Relaxed structures: Fm-3m LiBr(100) on C2/m Ga2O3(100)

5 cells of LiBr(100) on 4 of Ga2O3(100), with [031] along [021]; the film is strained by −0.1% and −4.5% in the plane and +1.8% along its normal. The learned potential PET-MAD placed the film on the substrate, for up to three pairs of terminations. DFT then relaxed up to 6 Å on each side of the interface, with the rest of the substrate held and the rest of the film rigid, and the same atoms of each slab alone.

The interface (35 Br, 64 Ga, 35 Li and 96 O atoms), relaxed in r2SCAN+rVV10:
230
Lattice="6.0793 5.807 0 -6.0793 5.807 0 0 0 56" pbc="T T F"
O -4.56 4.522 7.299
O -1.52 4.522 7.299
O 1.52 4.522 7.299
O 4.559 4.522 7.299
O -4.562 7.026 7.281
O -1.522 7.026 7.281
O 1.518 7.026 7.281
O 4.557 7.026 7.281
Ga -3.042 5.777 7.558
Ga -0.002 5.777 7.558
Ga 3.038 5.777 7.558
Ga -0.002 11.584 7.558
Ga -1.52 2.866 8.159
Ga 1.519 2.866 8.159
Ga -1.52 8.673 8.159
Ga 1.519 8.673 8.159
O 0 2.854 9.221
O -3.04 8.661 9.221
O 0 8.661 9.221
O 3.039 8.661 9.221
O -3.04 5.8 9.449
O 0 5.8 9.449
O 3.04 5.8 9.449
O 0 11.607 9.449
Ga -4.559 5.769 10.463
Ga -1.52 5.769 10.463
Ga 1.52 5.769 10.463
Ga 4.559 5.769 10.463
Ga -3.042 2.958 11.169
Ga -0.002 2.958 11.169
Ga 3.038 2.958 11.169
Ga -0.002 8.765 11.169
O -1.522 4.153 11.304
O 1.518 4.153 11.304
O -1.522 9.96 11.304
O 1.518 9.96 11.304
O -1.521 1.573 11.374
O 1.519 1.573 11.374
O -1.521 7.38 11.374
O 1.519 7.38 11.374
O 0 2.749 13.193
O -3.04 8.556 13.193
O 0 8.556 13.193
O 3.04 8.556 13.193
O 0 0.141 13.281
O -3.04 5.948 13.281
O 0 5.948 13.281
O 3.04 5.948 13.281
Ga -4.559 7.16 13.361
Ga -1.52 7.16 13.361
Ga 1.52 7.16 13.361
Ga 4.559 7.16 13.361
Ga -3.04 4.341 14.168
Ga 0 4.341 14.168
Ga 3.04 4.341 14.168
Ga 0 10.148 14.168
O -1.52 4.299 15.207
O 1.52 4.299 15.207
O -1.52 10.106 15.207
O 1.52 10.106 15.207
O -1.52 1.485 15.291
O 1.52 1.485 15.291
O -1.52 7.292 15.291
O 1.52 7.292 15.291
Ga 0 1.442 16.33
Ga -3.04 7.249 16.33
Ga 0 7.249 16.33
Ga 3.04 7.249 16.33
Ga -4.559 4.431 17.138
Ga -1.52 4.431 17.138
Ga 1.52 4.431 17.138
Ga 4.559 4.431 17.138
O -3.04 5.643 17.218
O 0 5.643 17.218
O 3.04 5.643 17.218
O 0 11.45 17.218
O -3.04 3.035 17.306
O 0 3.035 17.306
O 3.04 3.035 17.306
O 0 8.842 17.306
O -1.52 4.206 19.134
O 1.52 4.206 19.134
O -1.52 10.013 19.134
O 1.52 10.013 19.134
O -1.52 1.599 19.222
O 1.52 1.599 19.222
O -1.52 7.405 19.222
O 1.52 7.405 19.222
Ga 0 2.811 19.302
Ga -3.04 8.618 19.302
Ga 0 8.618 19.302
Ga 3.04 8.618 19.302
Ga -4.559 5.799 20.11
Ga -1.52 5.799 20.11
Ga 1.52 5.799 20.11
Ga 4.559 5.799 20.11
O -3.04 5.756 21.149
O 0 5.756 21.149
O 3.04 5.756 21.149
O 0 11.563 21.149
O -3.04 2.943 21.232
O 0 2.943 21.232
O 3.04 2.943 21.232
O 0 8.749 21.232
Ga -1.52 2.9 22.271
Ga 1.52 2.9 22.271
Ga -1.52 8.707 22.271
Ga 1.52 8.707 22.271
Ga 0 0.081 23.079
Ga -3.04 5.888 23.079
Ga 0 5.888 23.079
Ga 3.04 5.888 23.079
O -4.559 4.492 23.247
O -1.52 4.492 23.247
O 1.52 4.492 23.247
O 4.559 4.492 23.247
O -4.559 7.1 23.159
O -1.52 7.1 23.159
O 1.52 7.1 23.159
O 4.559 7.1 23.159
O 3.031 3.08 25.136
O -3.05 5.661 25.067
O 0.003 5.653 25.059
O 3.048 5.667 25.07
O -0.006 8.9 25.123
O -0.007 11.481 25.072
O -3.033 3.077 25.152
O 0.003 3.067 25.151
Ga -1.515 4.271 25.248
Ga 1.517 10.086 25.247
Ga 1.52 4.276 25.257
Ga -1.527 10.091 25.257
Ga 0.001 7.277 25.947
Ga -0.008 1.463 26.024
Ga -3.072 7.274 25.984
Ga 3.072 7.27 26.006
O -1.525 7.24 26.949
O -4.569 7.22 27.045
O 1.519 7.25 26.963
O 4.568 7.234 27.072
O -4.584 4.406 27.188
O -1.507 4.363 27.187
O 1.536 4.375 27.2
O 4.551 4.41 27.205
Ga -3.044 4.373 28.207
Ga 0.012 4.353 28.241
Ga 3.04 4.384 28.28
Ga -0.013 10.185 28.25
Ga -1.513 7.251 28.827
Ga 1.5 7.284 28.844
Ga -1.548 1.504 28.999
Ga -4.526 7.26 28.956
O 0.036 2.711 29.141
O -3.011 5.995 29.102
O 0.007 6.018 29.061
O -3.013 8.517 29.103
O -0.026 8.518 29.065
O 2.998 8.555 29.09
O 3.009 6.036 29.152
O -0.018 0.143 29.302
Li -0.206 11.332 31.307
Br -1.587 1.971 31.897
Br -4.058 6.772 32.011
Br 3.285 4.366 32.117
Br 0.895 9.009 32.123
Li 0.82 3.264 32.241
Li -2.813 4.374 32.215
Br -0.429 5.559 32.187
Li 2.104 6.642 32.367
Li -1.566 7.939 32.416
Li 3.321 4.407 34.809
Li 0.825 9.068 34.837
Br 0.822 3.215 34.894
Br -2.809 4.362 34.876
Li -0.395 5.533 34.87
Br 5.701 5.546 34.938
Li -4.096 6.678 34.901
Br 2.059 6.71 34.934
Li -1.566 2.018 34.98
Br -1.62 7.857 34.957
Br -1.602 2.055 37.681
Li 0.83 3.217 37.681
Li -2.818 4.378 37.681
Br 3.262 4.378 37.681
Br -0.386 5.54 37.681
Li 5.693 5.54 37.681
Br -4.034 6.701 37.681
Li 2.046 6.701 37.681
Li -1.602 7.862 37.681
Br 0.83 9.024 37.681
Li -1.602 2.055 40.451
Br 0.83 3.217 40.451
Br -2.818 4.378 40.451
Li 3.262 4.378 40.451
Li -0.386 5.54 40.451
Br 5.693 5.54 40.451
Li -4.034 6.701 40.451
Br 2.046 6.701 40.451
Br -1.602 7.862 40.451
Li 0.83 9.024 40.451
Br -1.602 2.055 43.221
Li 0.83 3.217 43.221
Li -2.818 4.378 43.221
Br 3.262 4.378 43.221
Br -0.386 5.54 43.221
Li 5.693 5.54 43.221
Br -4.034 6.701 43.221
Li 2.046 6.701 43.221
Li -1.602 7.862 43.221
Br 0.83 9.024 43.221
Br 0.837 3.213 45.943
Br -2.811 4.374 45.943
Br 5.7 5.536 45.943
Br 2.053 6.697 45.943
Br -1.595 7.858 45.943
Li -1.585 2.06 46.037
Li 3.279 4.383 46.037
Li -0.369 5.544 46.037
Li -4.017 6.706 46.037
Li 0.847 9.028 46.037
Li 0.827 3.223 48.518
Li -2.82 4.384 48.518
Li 5.691 5.545 48.518
Li 2.043 6.707 48.518
Li -1.604 7.868 48.518
Br -1.606 2.058 48.772
Br 3.257 4.381 48.772
Br -0.39 5.542 48.772
Br -4.038 6.704 48.772
Br 0.826 9.027 48.772

The strained slab of Fm-3m LiBr(100) alone (35 Br and 35 Li atoms), relaxed in r2SCAN+rVV10:
70
Lattice="6.0793 5.807 0 -6.0793 5.807 0 0 0 30.24" pbc="T T F"
Br -1.606 2.055 6.791
Br 3.254 4.376 6.791
Br -0.391 5.538 6.792
Br -4.04 6.701 6.792
Br 0.828 9.021 6.797
Li -2.812 4.383 7.05
Li 0.823 3.213 7.052
Li 5.69 5.542 7.054
Li 2.046 6.703 7.052
Li -1.607 7.868 7.051
Li -1.61 2.057 9.527
Li 3.254 4.379 9.506
Li -0.394 5.536 9.514
Li -4.035 6.7 9.51
Li 0.824 9.017 9.498
Br 0.825 3.216 9.632
Br -2.821 4.379 9.632
Br 5.687 5.541 9.627
Br 2.043 6.702 9.63
Br -1.607 7.862 9.63
Br -1.608 2.056 12.358
Li 0.824 3.217 12.358
Li -2.824 4.378 12.358
Br 3.256 4.378 12.358
Br -0.392 5.54 12.358
Li 5.687 5.54 12.358
Br -4.04 6.701 12.358
Li 2.04 6.701 12.358
Li -1.608 7.863 12.358
Br 0.824 9.024 12.358
Li -1.608 2.056 15.128
Br 0.824 3.217 15.128
Br -2.824 4.378 15.128
Li 3.256 4.378 15.128
Li -0.392 5.54 15.128
Br 5.687 5.54 15.128
Li -4.04 6.701 15.128
Br 2.04 6.701 15.128
Br -1.608 7.863 15.128
Li 0.824 9.024 15.128
Br -1.608 2.056 17.899
Li 0.824 3.217 17.899
Li -2.824 4.378 17.899
Br 3.256 4.378 17.899
Br -0.392 5.54 17.899
Li 5.687 5.54 17.899
Br -4.04 6.701 17.899
Li 2.04 6.701 17.899
Li -1.608 7.863 17.899
Br 0.824 9.024 17.899
Br 0.831 3.213 20.62
Br -2.817 4.374 20.62
Br 5.694 5.536 20.62
Br 2.047 6.697 20.62
Br -1.601 7.858 20.62
Li -1.591 2.06 20.715
Li 3.272 4.383 20.715
Li -0.375 5.544 20.715
Li -4.023 6.706 20.715
Li 0.841 9.028 20.715
Li 0.821 3.223 23.195
Li -2.826 4.384 23.195
Li 5.685 5.546 23.195
Li 2.037 6.707 23.195
Li -1.611 7.868 23.195
Br -1.612 2.058 23.449
Br 3.251 4.381 23.449
Br -0.396 5.542 23.449
Br -4.044 6.704 23.449
Br 0.82 9.027 23.449
